Relaxed crystal structures

LaNi4As2 (P42/mnm), relaxed in r2SCAN:
{"group": "P4_2/mnm", "cell": {"a": 7.451, "c": 3.745}, "sites": [["La", "2a", 0, 0, 0], ["Ni", "8i", 0.1495, 0.586, 0], ["As", "4f", 0.2793, 0.2793, 0]]}
